Relaxed surfaces of HfTl (Cmcm)

Miller indices refer to the conventional cell with roughly a = 3.2 Å, b = 12.3 Å, c = 4.5 Å. A slab's termination, or an adsorbate's site, needn't be the most stable one. Unless it was free, the lattice is the bulk crystal's, which may come from another functional.

A (010) slab (6 Hf and 6 Tl atoms), relaxed in PBEsol:
12
Lattice="3.2794 0 0 0 4.4117 0 0 0 31.683" pbc="T T F"
Tl 0 1.103 7.441
Hf 1.64 3.309 8.807
Hf 0 1.103 10.515
Tl 1.64 3.309 11.812
Tl 1.64 1.103 13.693
Hf 0 3.309 15.001
Hf 1.64 1.103 16.682
Tl 0 3.309 17.99
Tl 0 1.103 19.871
Hf 1.64 3.309 21.168
Hf 0 1.103 22.876
Tl 1.64 3.309 24.242

A (011) slab (14 Hf and 14 Tl atoms), relaxed in PBEsol with the first 10 atoms held:
28
Lattice="3.2794 0 0 0 13.1437 0 0 0 28.9111" pbc="T T F"
Hf 0 11.386 12.097
Hf 0 3.239 12.658
Tl 0 8.572 13.1
Tl 1.64 0.221 13.734
Hf 1.64 5.554 14.175
Hf 1.64 10.551 14.736
Tl 1.64 2.741 15.177
Tl 0 7.533 15.811
Hf 0 12.866 16.253
Hf 0 4.72 16.814
Tl 1.64 13.088 7.349
Tl 0 4.969 7.485
Tl 0 7.796 8.423
Hf 0 2.242 8.562
Hf 0 11.306 9.214
Hf 1.64 4.01 10.259
Hf 1.64 9.222 10.647
Tl 1.64 0.742 10.689
Tl 0 6.232 11.391
Tl 0 9.873 17.52
Tl 1.64 2.22 18.222
Hf 1.64 6.883 18.264
Hf 1.64 12.095 18.652
Hf 0 4.8 19.697
Hf 0 0.72 20.349
Tl 0 8.309 20.488
Tl 0 11.136 21.427
Tl 1.64 3.017 21.562

A (021) slab (8 Hf and 8 Tl atoms), relaxed in PBEsol with the first 6 atoms held:
16
Lattice="3.2794 0 0 -1.6397 7.6017 0 0 0 28.3377" pbc="T T F"
Tl 1.64 1.409 11.793
Hf 0 3.76 12.826
Hf 1.64 6.402 13.652
Tl 1.64 1.151 14.685
Tl 1.64 3.969 15.386
Hf 0 6.321 16.419
Tl 0 3.596 7.273
Tl 0 6.6 7.811
Hf 0 1.387 9.274
Hf 1.64 3.85 10.15
Tl 0 6.257 10.895
Hf 0 1.297 17.28
Tl 1.64 4.193 18.349
Hf 0 7.278 19.258
Hf 0 2.141 20.085
Tl 1.64 4.922 21.288

A (001) slab (16 Hf and 16 Tl atoms), relaxed in PBEsol with the first 20 atoms held:
32
Lattice="3.2794 0 0 0 12.3812 0 0 0 32.6466" pbc="T T F"
Hf 0 2.259 11.912
Tl 0 5.246 11.912
Hf 1.64 8.45 11.912
Tl 1.64 11.437 11.912
Tl 1.64 0.944 14.117
Hf 1.64 3.931 14.117
Tl 0 7.135 14.117
Hf 0 10.122 14.117
Hf 0 2.259 16.323
Tl 0 5.246 16.323
Hf 1.64 8.45 16.323
Tl 1.64 11.437 16.323
Tl 1.64 0.944 18.529
Hf 1.64 3.931 18.529
Tl 0 7.135 18.529
Hf 0 10.122 18.529
Hf 0 2.259 20.735
Tl 0 5.246 20.735
Hf 1.64 8.45 20.735
Tl 1.64 11.437 20.735
Tl 0 2.35 6.919
Tl 1.64 11.336 7.611
Tl 0 6.775 9.257
Hf 0 0.816 9.519
Hf 1.64 3.489 9.734
Hf 0 9.853 9.875
Hf 1.64 3.663 22.771
Hf 0 9.679 22.913
Hf 1.64 7.007 23.128
Tl 1.64 0.584 23.389
Tl 0 5.145 25.035
Tl 1.64 8.541 25.728
